Relaxed structures: Mo on InGaAs2(001)

The contact is strained to fit the semiconductor's face, in one or more orientations, and the learned potential PET-MAD chose the terminations. DFT then relaxed each cell, with the semiconductor's middle held.

A periodic cell with two interfaces (As47Ga23In20Mo73), relaxed in r2SCAN:
163
Lattice="4.1541 8.3083 0 -8.3083 4.1541 0 -3.9128 -1.6024 38.8076" pbc="T T T"
Ga 0 0 0
Ga -4.154 4.154 0
Ga 0 4.154 0
Ga -4.154 8.308 0
Ga 0 8.308 0
As -6.231 4.154 1.363
As -2.077 4.154 1.363
As -6.231 8.308 1.363
As -2.077 8.308 1.363
As 2.077 8.308 1.363
In -2.077 2.077 2.96
In -6.231 6.231 2.96
In -2.077 6.231 2.96
In 2.077 6.231 2.96
In -2.077 10.385 2.96
As -4.154 2.077 4.557
As 0 2.077 4.557
As -4.154 6.231 4.557
As 0 6.231 4.557
As -4.154 10.385 4.557
Ga -8.308 4.154 5.92
Ga -4.154 4.154 5.92
Ga 0 4.154 5.92
Ga -4.154 8.308 5.92
Ga 0 8.308 5.92
As -6.231 4.141 7.313
As -2.065 4.151 7.284
As 2.081 8.286 7.253
As -6.233 8.355 7.264
As -2.093 8.329 7.395
In -2.507 2.038 8.81
In 1.54 6.245 8.819
In -5.831 6.284 8.788
In -1.417 6.183 8.894
In -5.64 2.121 8.968
As -1.228 1.003 11.268
Mo -3.924 2.274 11.282
As -2.586 4.973 11.276
Ga -5.202 6.36 11.325
As -0.877 8.029 11.348
Ga -6.374 3.698 11.379
As 0.421 3.748 11.377
Ga 1.767 6.539 11.388
As -3.827 9.349 11.397
Mo -3.049 7.2 12.767
Mo -1.708 3.043 12.859
Mo -7.349 5.763 12.853
Mo -0.435 5.8 12.858
Mo -5.869 8.548 12.878
Mo -4.431 11.395 12.898
Mo -4.447 4.375 12.985
Mo 1.057 8.633 12.952
Mo -1.719 9.933 12.961
Mo -6.575 3.736 14.447
Mo 0.345 3.736 14.387
Mo -2.413 5.128 14.428
Mo -5.199 6.511 14.401
Mo 1.739 6.488 14.402
Mo -1.039 7.874 14.428
Mo -3.811 9.264 14.405
Mo -1.013 0.965 14.458
Mo -3.791 2.344 14.502
Mo -1.708 3.032 16.048
Mo -7.255 5.813 16.05
Mo -0.332 5.804 16.039
Mo -3.111 7.189 16.032
Mo -5.874 8.578 16.01
Mo -3.098 0.267 16.066
Mo -5.877 1.648 16.061
Mo -8.641 3.034 16.052
Mo -4.489 4.422 16.079
Mo -1.023 0.963 17.607
Mo -3.791 2.352 17.624
Mo -6.572 3.732 17.606
Mo 0.358 3.735 17.591
Mo -2.409 5.123 17.588
Mo -5.179 6.506 17.59
Mo 1.744 6.499 17.583
Mo -1.035 7.884 17.59
Mo -3.8 9.27 17.58
Mo -3.098 0.269 19.242
Mo -5.873 1.658 19.236
Mo -8.646 3.047 19.243
Mo -1.712 3.04 19.248
Mo -7.261 5.81 19.244
Mo -0.33 5.804 19.235
Mo -3.104 7.191 19.223
Mo -5.878 8.578 19.216
Mo -4.486 4.426 19.254
Mo -3.799 2.353 20.814
Mo -6.561 3.729 20.797
Mo -9.337 5.119 20.796
Mo -2.414 5.115 20.788
Mo -5.173 6.5 20.787
Mo -7.948 7.879 20.797
Mo -1.023 7.89 20.768
Mo -3.79 9.268 20.762
Mo -6.558 10.649 20.783
Mo -3.109 0.276 22.392
Mo -5.862 1.66 22.389
Mo -8.634 3.029 22.409
Mo -1.731 3.032 22.423
Mo -4.485 4.419 22.418
Mo -7.247 5.805 22.399
Mo -0.321 5.81 22.374
Mo -3.096 7.198 22.363
Mo -5.861 8.579 22.393
Mo -6.54 3.751 23.931
Mo -2.415 5.137 23.927
Mo -0.992 7.887 23.869
Mo -3.812 9.246 23.869
Mo -6.549 10.645 23.945
Mo -9.41 5.08 23.988
Mo -5.178 6.515 23.953
Mo -7.899 7.902 23.979
Mo -3.856 2.343 24.132
As -1.672 3.069 25.268
As -7.299 5.773 25.315
As -0.359 5.817 25.321
As -8.586 2.985 25.357
As -5.807 8.552 25.44
As -3.202 0.247 25.492
As -4.45 4.529 25.489
Ga -6.051 1.587 25.577
Ga -2.979 7.24 25.606
Ga -3.807 2.492 27.033
Ga -7.842 6.663 27.555
Ga 0.284 6.83 27.561
As -6.011 2.47 28.109
As -2.067 6.803 28.173
As -9.927 2.494 28.306
As -5.608 6.772 28.328
As -1.78 2.508 28.474
In -6.002 4.627 29.807
In -6.035 0.52 29.865
In -1.883 4.75 29.902
In -10.161 4.469 30.012
In -6.004 8.775 29.982
As -3.972 0.469 31.523
As -8.029 4.612 31.516
As -3.958 4.619 31.499
As -8.108 8.796 31.523
As -3.904 8.796 31.547
Ga -8.067 2.552 32.887
Ga -3.913 2.552 32.887
Ga -8.067 6.706 32.887
Ga -3.913 6.706 32.887
Ga 0.241 6.706 32.887
As -10.144 2.552 34.25
As -5.99 2.552 34.25
As -1.836 2.552 34.25
As -5.99 6.706 34.25
As -1.836 6.706 34.25
In -5.99 0.475 35.848
In -10.144 4.629 35.848
In -5.99 4.629 35.848
In -1.836 4.629 35.848
In -5.99 8.783 35.848
As -3.913 0.475 37.445
As -8.067 4.629 37.445
As -3.913 4.629 37.445
As -8.067 8.783 37.445
As -3.913 8.783 37.445

A periodic cell with two interfaces (As41Ga20In20Mo72), relaxed in r2SCAN:
153
Lattice="4.1541 8.3083 0 -8.3083 4.1541 0 -2.4299 3.707 36.9088" pbc="T T T"
Ga 0 0 0
Ga -4.154 4.154 0
Ga 0 4.154 0
Ga -4.154 8.308 0
Ga 0 8.308 0
As -6.231 4.154 1.363
As -2.077 4.154 1.363
As -6.231 8.308 1.363
As -2.077 8.308 1.363
As 2.077 8.308 1.363
In -2.077 2.077 2.96
In -6.231 6.231 2.96
In -2.077 6.231 2.96
In 2.077 6.231 2.96
In -2.077 10.385 2.96
As 0 2.077 4.557
As -4.154 6.231 4.557
As 0 6.231 4.557
As -4.154 10.385 4.557
As 0 10.385 4.557
Ga -4.154 4.154 5.92
Ga 0 4.154 5.92
Ga -4.154 8.308 5.92
Ga 0 8.308 5.92
Ga -4.154 12.462 5.92
As -2.059 8.362 7.248
As -2.091 4.085 7.318
As -6.251 4.254 7.318
As -6.24 8.299 7.284
As 2.079 8.326 7.345
In -1.583 6.228 8.723
In 1.294 6.212 8.749
In -1.86 10.463 8.855
In -2.429 2.046 9.049
In -6.65 6.315 9.008
Ga -0.051 10.992 11.015
As -4.102 13.085 11.02
As -0.983 3.817 11.111
As -4.98 5.819 11.107
Ga -2.128 7.04 11.109
As -6.058 9 11.082
Ga -3.074 9.882 11.111
As 0.984 7.99 11.165
Mo -7.191 6.907 12.19
Mo 2.187 10.012 12.242
Mo -3.021 4.786 12.424
Mo 0.101 5.814 12.4
Mo -5.191 11.115 12.376
Mo -2.074 12.144 12.389
Mo -4.193 7.918 12.504
Mo -0.95 8.944 12.549
Mo -0.962 3.78 13.886
Mo -5.166 5.823 13.894
Mo -2.012 6.863 13.928
Mo 1.113 7.93 13.925
Mo -6.214 8.998 13.899
Mo -3.074 10.041 13.921
Mo 0.066 11.079 13.891
Mo -4.098 13.136 13.867
Mo -3.065 4.824 15.431
Mo 0.058 5.874 15.437
Mo -7.215 6.898 15.359
Mo -4.091 7.939 15.433
Mo 2.127 10.018 15.367
Mo -5.14 11.058 15.417
Mo -2.012 12.086 15.424
Mo -0.992 8.983 15.466
Mo -0.988 3.797 16.936
Mo -5.137 5.867 16.931
Mo 1.09 7.947 16.95
Mo -6.178 8.983 16.935
Mo -3.063 10.028 16.948
Mo 0.051 11.059 16.939
Mo -4.101 13.134 16.922
Mo -2.023 6.904 16.954
Mo -7.216 6.908 18.445
Mo -3.064 4.83 18.488
Mo 0.048 5.869 18.504
Mo -4.105 7.946 18.487
Mo -0.986 8.985 18.518
Mo 2.13 10.024 18.456
Mo -5.142 11.065 18.478
Mo -2.025 12.098 18.483
Mo -0.987 3.786 20.012
Mo -5.14 5.87 20.008
Mo -2.026 6.904 20.024
Mo 1.093 7.948 20.031
Mo -6.188 8.987 20.01
Mo -3.064 10.028 20.015
Mo 0.053 11.063 20.019
Mo -4.107 13.144 20.003
Mo -3.059 4.829 21.546
Mo -7.232 6.909 21.513
Mo -4.108 7.955 21.536
Mo 2.139 10.026 21.524
Mo -5.152 11.066 21.537
Mo -2.023 12.113 21.548
Mo 0.051 5.867 21.587
Mo -0.978 8.988 21.59
Mo -5.111 5.895 23.016
Mo -6.182 8.983 23.03
Mo -3.071 9.995 23.047
Mo -4.109 13.133 23.03
Mo -0.992 3.8 23.059
Mo -2.028 6.935 23.072
Mo 1.066 7.941 23.074
Mo 0.073 11.047 23.055
Mo -7.149 6.924 24.479
Mo 2.067 9.982 24.515
Mo -5.19 11.003 24.536
Mo -1.962 12.059 24.534
Mo -3.077 4.906 24.555
Mo -4.066 7.971 24.598
Mo 0.038 5.912 24.702
Mo -0.99 9.014 24.739
As -5.234 5.814 25.791
As -6.239 8.94 25.79
Ga -4.07 13.049 25.847
As -2.044 6.919 25.869
Ga -9.287 7.833 25.905
As -3.084 10.155 25.851
As 0.155 11.181 25.853
As -7.146 12.1 25.901
In -8.614 9.606 27.845
In -0.432 9.5 27.903
In -4.579 14.347 28.046
In -4.492 9.275 28.154
In -4.483 6.435 28.29
As -6.637 5.803 29.644
As -2.33 5.762 29.593
As -6.616 9.945 29.577
As -2.406 9.935 29.631
As -6.674 14.073 29.589
Ga -2.43 3.707 30.989
Ga -6.584 7.861 30.989
Ga -2.43 7.861 30.989
Ga -6.584 12.015 30.989
Ga -2.43 12.015 30.989
As -8.661 7.861 32.351
As -4.507 7.861 32.351
As -0.353 7.861 32.351
As -4.507 12.015 32.351
As -0.353 12.015 32.351
In -4.507 5.784 33.949
In -8.661 9.938 33.949
In -4.507 9.938 33.949
In -0.353 9.938 33.949
In -4.507 14.092 33.949
As -6.584 5.784 35.546
As -2.43 5.784 35.546
As -6.584 9.938 35.546
As -2.43 9.938 35.546
As -6.584 14.092 35.546

A periodic cell with two interfaces (As60Ga31In24Mo91), relaxed in r2SCAN:
206
Lattice="-8.3083 0 0 -4.1541 -12.4624 0 -2.5408 2.2516 41.2696" pbc="T T T"
Ga -8.308 -8.308 0
Ga -4.154 -8.308 0
Ga -8.308 -4.154 0
Ga -4.154 -4.154 0
Ga -4.154 0 0
Ga 0 0 0
As -10.385 -8.308 1.363
As -6.231 -8.308 1.363
As -6.231 -4.154 1.363
As -2.077 -4.154 1.363
As -6.231 0 1.363
As -2.077 0 1.363
In -10.385 -10.385 2.96
In -6.231 -10.385 2.96
In -10.385 -6.231 2.96
In -6.231 -6.231 2.96
In -6.231 -2.077 2.96
In -2.077 -2.077 2.96
As -8.308 -10.385 4.557
As -4.154 -10.385 4.557
As -8.308 -6.231 4.557
As -4.154 -6.231 4.557
As -8.308 -2.077 4.557
As -4.154 -2.077 4.557
Ga -8.308 -8.308 5.92
Ga -4.154 -8.308 5.92
Ga -8.308 -4.154 5.92
Ga -4.154 -4.154 5.92
Ga -8.308 0 5.92
Ga -4.154 0 5.92
As -10.403 -8.322 7.245
As -6.207 -8.303 7.258
As -6.229 -4.152 7.327
As -2.07 -4.122 7.33
As -6.214 -0.002 7.29
As -2.107 -0.048 7.304
In -6.321 -10.383 8.825
In -10.294 -6.264 8.831
In -10.428 -10.37 8.871
In -6.177 -6.266 8.9
In -6.232 -2.058 8.923
In -2.071 -2.077 9.017
As -12.57 -10.918 10.342
As -8.355 -10.032 10.453
As -8.262 -6.57 10.451
As -4.018 -6.306 10.505
As -8.261 -2.09 10.607
As -4.209 -2.029 10.626
Ga -4.093 -8.645 11.041
Ga -8.066 -4.378 11.347
Ga -4.41 0.263 11.437
Ga -8.327 -8.256 12.444
Ga -8.303 -1.081 12.947
Mo -12.86 -10.688 13.014
As -5.805 -8.42 13.015
Ga -3.585 -5.956 12.983
Ga -4.438 -2.868 12.988
As -10.797 -8.616 13.057
As -6.265 -4.772 13.112
As -6.307 0.5 13.054
As -9.582 -4.455 13.242
As -2.688 0.507 13.17
Mo -6.366 -10.063 15.043
Mo -7.211 -7.6 15.042
Mo -9.365 -9.123 15.105
Mo -4.161 -8.357 15.059
Mo -10.197 -6.659 15.058
Mo -5.009 -5.854 15.14
Mo -7.962 -5.041 15.119
Mo -2.83 -4.126 15.132
Mo -8.83 -2.544 15.123
Mo -3.542 -1.658 15.128
Mo -4.4 0.82 15.123
Mo -11.549 -10.852 15.206
Mo -5.809 -3.31 15.219
Mo -6.599 -0.916 15.198
Mo -1.288 -0.117 15.166
Mo -13.126 -10.428 17.344
Mo -5.657 -7.944 17.322
Mo -8.713 -7.099 17.319
Mo -11.733 -6.279 17.31
Mo -10.052 -11.247 17.403
Mo -7.836 -9.603 17.362
Mo -10.891 -8.771 17.355
Mo -6.496 -5.473 17.372
Mo -9.563 -4.617 17.359
Mo -4.298 -3.782 17.369
Mo -7.329 -2.982 17.382
Mo -10.36 -2.123 17.35
Mo -5.071 -1.264 17.374
Mo -8.097 -0.464 17.394
Mo -2.841 0.384 17.363
Mo -11.596 -10.84 19.607
Mo -6.336 -10.01 19.603
Mo -9.38 -9.17 19.604
Mo -12.436 -8.351 19.573
Mo -7.174 -7.535 19.612
Mo -10.225 -6.697 19.58
Mo -4.968 -5.868 19.589
Mo -8.019 -5.042 19.597
Mo -11.061 -4.204 19.593
Mo -5.785 -3.369 19.596
Mo -8.843 -2.54 19.611
Mo -3.574 -1.704 19.616
Mo -6.614 -0.873 19.619
Mo -9.666 -0.043 19.612
Mo -4.389 0.791 19.614
Mo -10.906 -8.783 21.834
Mo -8.7 -7.117 21.834
Mo -9.531 -4.604 21.834
Mo -7.326 -2.943 21.843
Mo -10.068 -11.263 21.859
Mo -13.116 -10.437 21.856
Mo -7.859 -9.613 21.876
Mo -5.642 -7.936 21.864
Mo -11.746 -6.282 21.854
Mo -6.486 -5.445 21.856
Mo -4.27 -3.788 21.88
Mo -10.366 -2.111 21.893
Mo -5.099 -1.287 21.882
Mo -8.145 -0.458 21.862
Mo -2.875 0.37 21.886
Mo -10.221 -6.697 24.025
Mo -8.016 -5.023 24.031
Mo -11.587 -10.872 24.091
Mo -6.371 -9.994 24.141
Mo -9.359 -9.192 24.08
Mo -12.411 -8.375 24.118
Mo -7.175 -7.517 24.101
Mo -4.962 -5.861 24.135
Mo -11.073 -4.217 24.107
Mo -5.82 -3.364 24.117
Mo -8.883 -2.513 24.085
Mo -6.628 -0.867 24.086
Mo -3.584 -1.713 24.157
Mo -9.698 -0.009 24.167
Mo -4.412 0.777 24.171
Mo -8.689 -7.107 26.22
Mo -9.535 -4.633 26.241
Mo -7.41 -2.963 26.233
Ga -13.083 -10.447 26.298
Mo -10.78 -8.785 26.292
Mo -5.48 -7.901 26.346
Mo -11.639 -6.255 26.331
Mo -6.572 -5.469 26.329
Mo -5.979 1.265 26.339
Mo -7.719 -9.596 26.438
Mo -4.393 -3.784 26.386
Mo -10.419 -2.18 26.384
Mo -5.149 -1.268 26.37
Mo -8.225 -0.539 26.374
Mo -2.955 0.398 26.411
As -7.21 -7.512 28.22
As -12.01 -7.996 28.3
As -10.965 -4.469 28.328
As -6.53 -0.299 28.295
Mo -4.939 -5.862 28.392
As -6.324 -3.766 28.369
As -9.811 -0.566 28.395
Ga -3.753 -1.891 28.52
Ga -6.773 -10.53 28.941
Ga -10.651 -10.231 28.987
Ga -6.73 -1.959 30.166
Ga -6.888 -6.032 30.327
As -12.914 -10.297 30.427
As -8.71 -10.157 30.591
As -9.197 -6.003 30.786
As -8.994 -1.997 30.844
As -4.429 -1.882 30.909
As -4.574 -6.077 30.992
In -12.943 -8.357 32.294
In -8.779 -8.103 32.334
In -8.768 0.187 32.271
In -4.594 0.346 32.362
In -8.79 -4.053 32.469
In -4.576 -3.985 32.502
As -6.705 0.19 33.945
As -10.869 -8.172 33.953
As -6.691 -8.164 33.957
As -6.695 -3.968 34.027
As -10.816 0.203 33.964
As -10.83 -3.974 34.075
Ga -10.849 -10.211 35.35
Ga -6.695 -10.211 35.35
Ga -10.849 -6.057 35.35
Ga -6.695 -6.057 35.35
Ga -10.849 -1.903 35.35
Ga -6.695 -1.903 35.35
As -12.926 -10.211 36.712
As -8.772 -10.211 36.712
As -12.926 -6.057 36.712
As -8.772 -6.057 36.712
As -8.772 -1.903 36.712
As -4.618 -1.903 36.712
In -12.926 -8.134 38.31
In -8.772 -8.134 38.31
In -8.772 -3.98 38.31
In -4.618 -3.98 38.31
In -8.772 0.174 38.31
In -4.618 0.174 38.31
As -10.849 -8.134 39.907
As -6.695 -8.134 39.907
As -10.849 -3.98 39.907
As -6.695 -3.98 39.907
As -10.849 0.174 39.907
As -6.695 0.174 39.907

A periodic cell with two interfaces (As42Ga21In20Mo73), relaxed in r2SCAN:
156
Lattice="4.1541 8.3083 0 -8.3083 4.1541 0 -0.7354 -3.9164 37.617" pbc="T T T"
Ga 0 0 0
Ga -4.154 4.154 0
Ga 0 4.154 0
Ga -4.154 8.308 0
Ga 0 8.308 0
As -6.231 4.154 1.363
As -2.077 4.154 1.363
As 2.077 4.154 1.363
As -2.077 8.308 1.363
As 2.077 8.308 1.363
In -2.077 2.077 2.96
In -6.231 6.231 2.96
In -2.077 6.231 2.96
In 2.077 6.231 2.96
In -2.077 10.385 2.96
As -4.154 2.077 4.557
As 0 2.077 4.557
As -4.154 6.231 4.557
As 0 6.231 4.557
As -4.154 10.385 4.557
Ga 0 0 5.92
Ga -4.154 4.154 5.92
Ga 0 4.154 5.92
Ga -4.154 8.308 5.92
Ga 0 8.308 5.92
As -6.212 4.097 7.255
As -2.08 4.12 7.301
As 2.092 4.162 7.261
As -2.101 8.319 7.313
As 2.054 8.329 7.351
In -5.942 6.192 8.764
In 2.66 6.217 8.812
In -2.838 10.394 8.802
In -2.234 6.208 8.874
In -2.135 2.086 9.046
Ga -3.711 5.426 11.084
Ga -0.995 6.834 11.125
As -3.803 1.526 11.25
Ga -6.625 6.261 11.227
As -0.89 0.243 11.26
As -6.372 3.023 11.285
As -1.014 3.44 11.284
As 1.692 5.706 11.288
As -3.779 8.277 11.285
Mo -1.996 1.579 13.212
Mo -4.714 2.997 13.202
Mo -7.512 4.362 13.215
Mo -2.317 4.436 13.223
Mo -5.457 8.565 13.211
Mo 0.448 3.037 13.306
Mo -5.081 5.811 13.293
Mo 0.121 5.78 13.29
Mo -2.667 7.161 13.291
Mo 2.516 7.153 13.314
Mo -0.282 8.465 13.295
Mo -3.019 9.887 13.291
Mo -0.575 0.933 15.429
Mo -3.349 2.318 15.424
Mo -6.11 3.703 15.421
Mo -3.719 5.068 15.434
Mo -6.48 6.468 15.446
Mo 1.137 7.859 15.449
Mo -1.62 9.25 15.418
Mo -4.398 10.613 15.427
Mo -0.959 3.686 15.455
Mo 1.48 5.064 15.453
Mo -1.287 6.438 15.472
Mo -4.05 7.843 15.461
Mo -1.637 -1.148 17.637
Mo -4.406 0.226 17.632
Mo -7.169 1.629 17.638
Mo -1.97 1.611 17.63
Mo -4.738 2.99 17.611
Mo 0.435 3.006 17.635
Mo -7.517 4.38 17.603
Mo -2.33 4.39 17.634
Mo -5.1 5.773 17.631
Mo 0.105 5.765 17.626
Mo -2.664 7.153 17.618
Mo -5.437 8.546 17.621
Mo -3.02 -0.456 19.85
Mo -5.792 0.923 19.823
Mo -0.592 0.925 19.84
Mo -8.565 2.322 19.839
Mo -3.355 2.3 19.832
Mo -6.126 3.703 19.837
Mo -3.714 5.079 19.813
Mo 1.491 5.074 19.841
Mo -6.489 6.462 19.822
Mo -4.046 7.843 19.822
Mo -0.95 3.68 19.865
Mo -1.281 6.454 19.852
Mo 0.788 0.256 22.009
Mo -7.191 1.604 21.973
Mo -4.749 2.996 21.98
Mo -2.333 4.374 22.041
Mo 2.867 4.374 21.98
Mo -5.098 5.792 21.996
Mo 0.102 5.772 22.024
Mo -2.663 7.142 21.978
Mo -1.645 -1.155 22.074
Mo -4.403 0.241 22.061
Mo -1.989 1.598 22.093
Mo 0.441 3.02 22.071
Mo -6.13 3.673 24.049
Mo -4.016 7.86 24.111
Mo -0.277 -1.834 24.229
Mo -5.793 0.917 24.166
Mo -0.533 0.942 24.241
Mo -3.749 5.096 24.167
Mo 1.489 5.052 24.173
Mo -1.347 6.371 24.191
Mo -3.053 -0.506 24.343
Mo 1.839 2.286 24.317
Mo -3.374 2.354 24.264
Mo -0.921 3.713 24.28
As 3.063 4.514 26.118
As -5.386 4.905 26.198
As 0.18 5.961 26.164
As -1.272 -0.695 26.292
As -4.392 0.797 26.265
Mo -2.039 1.656 26.265
Ga -6.755 2.533 26.278
As 0.301 2.518 26.33
Ga -2.634 7.523 26.344
Ga -2.624 4.399 26.462
In -2.784 2.724 28.745
In -2.766 6.234 28.666
In -6.981 2.086 28.814
In 1.275 5.77 28.764
In 1.329 2.959 28.866
As -0.796 -1.848 30.296
As -4.86 2.33 30.324
As -4.857 6.444 30.282
As -0.742 6.475 30.331
As -0.743 2.321 30.363
Ga -4.89 0.238 31.697
Ga -0.735 0.238 31.697
Ga -4.89 4.392 31.697
Ga -0.735 4.392 31.697
Ga -4.89 8.546 31.697
As -6.967 0.238 33.06
As -2.813 0.238 33.06
As -6.967 4.392 33.06
As -2.813 4.392 33.06
As 1.342 4.392 33.06
In -2.813 -1.839 34.657
In -6.967 2.315 34.657
In -2.813 2.315 34.657
In 1.342 2.315 34.657
In -2.813 6.469 34.657
As -0.735 -1.839 36.254
As -4.89 2.315 36.254
As -0.735 2.315 36.254
As -4.89 6.469 36.254
As -0.735 6.469 36.254
